Relaxed point defects in Cd2SnSiAs4 (I-4)

Each is one defect in a periodic cell, named by the atoms that it adds and removes. Nearby atoms may have rearranged, and its site needn't be the most stable one. Unless it was free, the lattice is the bulk crystal's, which may come from another functional.

Mn in place of one Sn atom (As24Cd12MnSi6Sn5, charge +1, atomic moments summing to 2.5 μB), relaxed in r2SCAN+rVV10:
48
Lattice="3.0002 -9.0007 -5.7235 3.0002 9.0007 -5.7235 9.0007 -3.0002 5.7235" pbc="T T T"
Si 8.977 -0.013 -8.56
Cd 6.006 -2.983 -8.543
Cd 5.98 2.971 -8.528
As 4.375 -4.611 -7.222
As 7.528 -1.262 -7.159
As 4.471 1.231 -7.165
Cd 3.035 2.986 -5.759
Sn 5.988 -6.006 -5.718
Cd 8.974 -2.99 -5.74
Cd 3.016 -2.947 -5.674
Mn 5.99 -0.021 -5.737
Cd 8.98 2.939 -5.694
As 4.789 -1.535 -4.286
As 7.194 1.532 -4.307
As 4.619 -7.618 -4.168
As 7.371 -4.38 -4.193
As 13.389 -4.388 -4.208
As 10.636 -1.621 -4.206
As 4.621 4.393 -4.198
Cd 9.005 -6.005 -2.857
Si 6.01 -2.995 -2.854
Si 12.025 -3.008 -2.859
Cd 3.039 -0.024 -2.911
Cd 8.954 0.011 -2.935
Si 5.976 2.984 -2.869
As 1.392 -1.629 -1.56
As 10.601 1.606 -1.571
As 10.638 -10.381 -1.538
As 7.383 -7.639 -1.519
As 4.619 -4.376 -1.518
As 10.627 -4.369 -1.53
As 7.387 -1.613 -1.529
As 4.607 1.615 -1.523
As 7.37 4.368 -1.546
Sn 9.022 -9.017 -0.009
Sn 2.998 -2.99 -0.01
Sn 9.007 -2.989 -0.01
Cd 0.026 -0.002 -0.007
Cd 5.986 -0.009 0.019
Sn 8.994 2.995 -0.004
As 10.395 -7.396 1.539
As 7.628 -4.628 1.508
As 4.351 -1.387 1.549
As 10.394 -1.378 1.518
As 7.637 1.375 1.534
Si 9 -6.016 2.842
Cd 6.008 -3.001 2.859
Si 9.017 0.002 2.864

Mn in place of one Sn atom (As24Cd12MnSi6Sn5, charge -1, atomic moments summing to 3.8 μB), loosely relaxed in r2SCAN+rVV10:
48
Lattice="3.0002 -9.0007 -5.7235 3.0002 9.0007 -5.7235 9.0007 -3.0002 5.7235" pbc="T T T"
Cd 6.017 -0.002 -11.423
Cd 6.037 -2.96 -8.545
Cd 5.961 2.942 -8.514
As 4.373 -4.606 -7.242
As 7.525 -1.209 -7.233
As 4.45 1.209 -7.199
Cd 8.901 -2.927 -5.768
Cd 3.073 2.95 -5.753
Sn 6 -5.995 -5.741
Mn 6.002 -0.006 -5.725
Sn 6.013 5.977 -5.722
Cd 3.021 -2.963 -5.643
Cd 8.978 2.926 -5.641
As 4.752 -1.565 -4.283
As 7.232 1.559 -4.274
As 4.649 -7.601 -4.189
As 7.357 -4.37 -4.2
As 13.358 -4.387 -4.194
As 10.608 -1.605 -4.215
As 4.631 4.38 -4.177
Si 6.007 -9.024 -2.879
Cd 8.997 -5.994 -2.872
Si 5.95 -3.003 -2.871
Si 11.986 -2.993 -2.867
Cd 3.053 -0.074 -2.921
Cd 8.947 0.054 -2.929
Si 6.029 2.983 -2.869
Si 12.005 2.981 -2.845
As 7.39 -1.65 -1.554
As 10.64 -10.368 -1.526
As 7.384 -7.625 -1.534
As 4.632 -4.411 -1.501
As 10.617 -4.385 -1.526
As 1.394 -1.638 -1.517
As 4.607 1.634 -1.547
As 10.613 1.602 -1.525
As 7.361 4.399 -1.504
Sn 9.003 -8.998 -0.009
Sn 9.001 -3.002 -0.009
Cd 6.009 -0.005 -0.037
Sn 8.996 3.005 -0.003
As 7.644 -4.637 1.53
As 4.393 -1.392 1.514
As 10.39 -1.395 1.525
As 7.632 1.374 1.519
As 10.379 -7.401 1.553
Cd 6.016 -3.009 2.869
Si 9.021 0.001 2.852

Mn in place of one Sn atom (As24Cd12MnSi6Sn5, charge -3, atomic moments summing to 3.8 μB), loosely relaxed in r2SCAN+rVV10:
48
Lattice="3.0002 -9.0007 -5.7235 3.0002 9.0007 -5.7235 9.0007 -3.0002 5.7235" pbc="T T T"
Cd 6.008 -0.002 -11.392
Si 9.005 -0.056 -8.592
Cd 6.061 -2.94 -8.538
Cd 5.907 2.923 -8.5
As 4.376 -4.605 -7.245
As 7.573 -1.241 -7.211
As 4.414 1.225 -7.148
Cd 8.923 -2.94 -5.783
Cd 3.057 2.968 -5.774
Sn 5.993 -6.015 -5.739
Cd 3.034 -2.948 -5.652
Mn 6.014 -0.018 -5.726
Sn 11.996 0.003 -5.721
Cd 8.967 2.909 -5.651
Sn 6.003 5.974 -5.737
As 4.766 -1.583 -4.273
As 7.242 1.552 -4.261
As 4.645 -7.602 -4.162
As 7.355 -4.382 -4.209
As 13.342 -4.376 -4.161
As 10.591 -1.61 -4.207
As 4.629 4.392 -4.177
Cd 8.995 -5.99 -2.882
Si 5.939 -3.027 -2.88
Cd 3.07 -0.074 -2.948
Cd 8.954 0.071 -2.932
Si 6.045 2.992 -2.89
Si 12.009 2.996 -2.852
Cd 9.001 5.993 -2.862
Si 11.979 -2.947 -2.841
As 7.384 -7.637 -1.551
As 7.391 -1.664 -1.566
As 4.619 1.64 -1.563
As 10.64 -10.374 -1.523
As 4.622 -4.431 -1.508
As 10.617 -4.381 -1.528
As 1.39 -1.609 -1.524
As 10.623 1.63 -1.523
As 7.363 4.388 -1.501
Cd 6.029 0.001 -0.061
Sn 8.996 -3.01 -0.005
Sn 9.005 3.015 0.003
As 10.385 -7.382 1.544
As 7.628 -4.64 1.531
As 4.4 -1.383 1.487
As 10.389 -1.388 1.519
As 7.639 1.372 1.524
Si 9.021 -0.01 2.857

Mn in place of one Sn atom (As24Cd12MnSi6Sn5, charge -2, atomic moments summing to 4.4 μB), relaxed in r2SCAN+rVV10:
48
Lattice="3.0002 -9.0007 -5.7235 3.0002 9.0007 -5.7235 9.0007 -3.0002 5.7235" pbc="T T T"
Cd 6.012 -0.01 -11.405
Si 9.011 -0.06 -8.594
Cd 6.068 -2.937 -8.528
Cd 5.933 2.928 -8.497
As 4.38 -4.608 -7.247
As 7.577 -1.238 -7.208
As 4.396 1.252 -7.176
Cd 8.919 -2.951 -5.792
Cd 3.046 2.972 -5.774
Sn 5.997 -6.009 -5.736
Mn 5.984 -0.015 -5.745
Sn 11.989 0.002 -5.724
Sn 6.015 5.97 -5.731
Cd 3.031 -2.96 -5.646
Cd 8.972 2.913 -5.633
As 4.758 -1.594 -4.263
As 7.228 1.554 -4.267
As 4.652 -7.614 -4.171
As 7.361 -4.389 -4.201
As 13.345 -4.371 -4.162
As 10.58 -1.61 -4.225
As 4.625 4.388 -4.182
Cd 9.004 -5.99 -2.86
Si 5.942 -3.03 -2.879
Si 11.978 -2.937 -2.856
Cd 3.071 -0.078 -2.93
Cd 8.942 0.073 -2.934
Si 6.042 2.992 -2.891
Si 12.006 2.99 -2.852
Cd 9.007 5.992 -2.857
As 7.391 -1.663 -1.569
As 4.613 1.644 -1.558
As 10.634 -10.369 -1.514
As 7.384 -7.636 -1.54
As 4.632 -4.434 -1.498
As 10.628 -4.371 -1.525
As 1.396 -1.629 -1.519
As 10.609 1.628 -1.525
As 7.366 4.386 -1.506
Cd 6.026 0.002 -0.062
Sn 9.002 -2.998 -0.014
Sn 9.006 3.022 -0.003
As 10.376 -7.395 1.546
As 7.645 -4.631 1.526
As 4.409 -1.386 1.486
As 10.388 -1.39 1.531
As 7.639 1.377 1.517
Si 9.018 -0.003 2.857

Mn in place of one Sn atom (As24Cd12MnSi6Sn5, atomic moments summing to 3.1 μB), loosely relaxed in r2SCAN+rVV10:
48
Lattice="3.0002 -9.0007 -5.7235 3.0002 9.0007 -5.7235 9.0007 -3.0002 5.7235" pbc="T T T"
Cd 6.016 -2.973 -8.539
Si 8.953 -0.014 -8.547
Cd 5.974 2.947 -8.499
As 4.376 -4.628 -7.241
As 7.482 -1.254 -7.152
As 4.452 1.181 -7.168
Cd 3.06 2.984 -5.771
Sn 5.99 -6.012 -5.729
Cd 3.013 -2.993 -5.666
Cd 8.939 -2.962 -5.741
Mn 5.981 0.018 -5.702
Cd 8.992 2.937 -5.656
As 4.766 -1.578 -4.322
As 7.198 1.564 -4.291
As 4.616 -7.614 -4.178
As 7.372 -4.397 -4.194
As 13.376 -4.4 -4.212
As 10.624 -1.615 -4.202
As 4.622 4.399 -4.192
Cd 9.003 -6.021 -2.863
Si 6.005 -2.996 -2.873
Si 12.001 -3.024 -2.872
Cd 3.077 -0.022 -2.941
Cd 8.952 0.051 -2.947
Si 6.016 3.014 -2.87
As 1.419 -1.614 -1.563
As 10.613 1.619 -1.558
As 10.64 -10.378 -1.539
As 7.379 -7.64 -1.515
As 4.627 -4.374 -1.51
As 10.619 -4.396 -1.527
As 7.387 -1.612 -1.537
As 4.625 1.633 -1.537
As 7.374 4.405 -1.516
Sn 9.014 -9.017 -0.007
Sn 3.001 -2.995 -0.003
Sn 9.012 -2.991 -0.023
Cd 0.019 -0.01 -0.004
Cd 5.982 -0.006 0.012
Sn 8.995 2.999 -0.011
As 7.65 -4.62 1.511
As 10.399 -1.379 1.503
As 7.641 1.37 1.521
As 10.388 -7.416 1.561
As 4.342 -1.382 1.558
Si 9.022 -0.006 2.849
Si 9.014 -6.004 2.857
Cd 6.014 -3.001 2.856
